Relaxed structures: I4/mmm Ba4As2O(001) on Fm-3m MgS(100)

1 cell of Ba4As2O(001) on 2 of MgS(100), with [100] along [001]; the film is strained by +0.9% and +0.9% in the plane and −0.3% along its normal. The learned potential PET-MAD placed the film on the substrate, for up to three pairs of terminations. DFT then relaxed up to 6 Å on each side of the interface, with the rest of the substrate held and the rest of the film rigid, and the same atoms of each slab alone.

The interface (6 As, 12 Ba, 14 Mg, 3 O and 14 S atoms), relaxed in r2SCAN+rVV10:
49
Lattice="3.6629 3.6629 0 -3.6629 3.6629 0 0 0 56" pbc="T T F"
S -1.833 5.491 7.1
S 1.83 5.491 7.1
Mg -0.003 3.662 7.283
Mg 3.66 3.662 7.283
Mg 1.831 1.831 9.711
Mg 1.831 5.494 9.711
S -0.001 3.66 9.791
S -0.001 7.323 9.791
Mg 0 0 12.355
S -1.831 1.832 12.355
S 1.831 1.831 12.355
Mg 0 3.663 12.355
S 0 0 14.945
Mg -1.831 1.831 14.945
Mg 1.831 1.831 14.945
S 0 3.663 14.945
Mg 0 0 17.535
S -1.831 1.831 17.535
S 1.831 1.831 17.535
Mg 0 3.663 17.535
S 0.001 0.001 20.058
S -0.002 3.665 20.148
Mg -1.83 1.831 20.178
Mg 1.829 1.835 20.178
Mg -3.655 3.656 22.398
S -1.829 1.833 22.943
S 1.825 1.839 22.943
Mg -0.012 3.68 23.554
Ba -0.046 0.06 25.608
As -0.026 3.696 26.305
O -0.035 0.046 28.251
Ba -1.868 1.875 28.522
Ba 1.801 1.871 28.529
As -0.033 3.705 30.931
Ba -0.036 0.044 31.615
Ba -0.036 3.708 34.188
As -0.039 0.043 34.874
Ba -1.866 1.875 37.198
Ba 1.796 1.876 37.198
O -0.035 3.708 37.198
As -0.033 0.042 39.523
Ba -0.036 3.707 40.208
Ba -0.036 0.045 42.781
As -0.039 3.706 43.467
Ba -1.867 1.876 45.937
Ba 1.804 1.873 45.937
O -0.028 0.045 46.327
As -0.028 3.693 48.164
Ba -0.037 0.062 48.889

The strained slab of I4/mmm Ba4As2O(001) alone (6 As, 12 Ba and 3 O atoms), relaxed in r2SCAN+rVV10:
21
Lattice="3.6629 3.6629 0 -3.6629 3.6629 0 0 0 38.4" pbc="T T F"
Ba -0.046 0.06 7.567
As -0.036 3.707 8.24
O -0.04 0.051 10.117
Ba -1.871 1.882 10.47
Ba 1.796 1.878 10.47
As -0.04 3.711 12.933
Ba -0.043 0.05 13.618
Ba -0.044 3.714 16.19
As -0.046 0.05 16.876
Ba -1.873 1.882 19.201
Ba 1.789 1.882 19.2
O -0.042 3.715 19.2
As -0.041 0.048 21.526
Ba -0.043 3.713 22.21
Ba -0.044 0.051 24.783
As -0.046 3.713 25.469
Ba -1.874 1.883 27.939
Ba 1.797 1.88 27.939
O -0.035 0.051 28.33
As -0.035 3.699 30.166
Ba -0.045 0.068 30.892
